Relaxed surfaces of CaIr2SiGa (I4mm)

Miller indices refer to the conventional cell with roughly a = 4.1 Å, c = 10.4 Å. A slab's termination, or an adsorbate's site, needn't be the most stable one. Unless it was free, the lattice is the bulk crystal's, which may come from another functional.

A (001) slab (3 Ca, 3 Ga, 6 Ir and 3 Si atoms), relaxed in r2SCAN with the first 5 atoms held:
15
Lattice="4.1588 0 0 0 4.1588 0 0 0 28.8959" pbc="T T F"
Ga 2.079 2.079 12.539
Ir 2.079 0 13.908
Ir 0 2.079 13.908
Si 0 0 15.008
Ca 2.079 2.079 16.357
Ga 0 0 7.577
Ir 2.079 0 8.914
Ir 0 2.079 8.914
Si 2.079 2.079 9.988
Ca 0 0 11.275
Ga 0 0 17.556
Ir 2.079 0 18.935
Ir 0 2.079 18.935
Si 2.079 2.079 20.083
Ca 0 0 21.131

A (001) slab (6 Ca, 6 Ga, 12 Ir and 6 Si atoms), relaxed in r2SCAN with the first 12 atoms held:
30
Lattice="5.8814 0 0 0 5.8814 0 0 0 30.107" pbc="T T F"
Ca 2.941 0 12.539
Ca 0 2.941 12.539
Ga 0 0 13.75
Ga 2.941 2.941 13.75
Ir 1.47 1.47 15.119
Ir 4.411 1.47 15.119
Ir 1.47 4.411 15.119
Ir 4.411 4.411 15.119
Si 2.941 0 16.219
Si 0 2.941 16.219
Ca 0 0 17.568
Ca 2.941 2.941 17.568
Ca 0 0 7.888
Ga 2.941 0 8.76
Ga 0 2.941 8.76
Ir 1.485 1.484 10.131
Ir 4.397 1.484 10.131
Ir 1.485 4.397 10.131
Ir 4.397 4.397 10.131
Si 0 0 11.202
Si 2.941 2.941 11.252
Ga 2.941 0 18.711
Ga 0 2.941 18.776
Ir 1.495 1.446 20.101
Ir 4.387 1.446 20.101
Ir 1.495 4.435 20.101
Ir 4.387 4.435 20.101
Si 0 0 21.193
Si 2.941 2.941 21.193
Ca 0 2.941 22.231
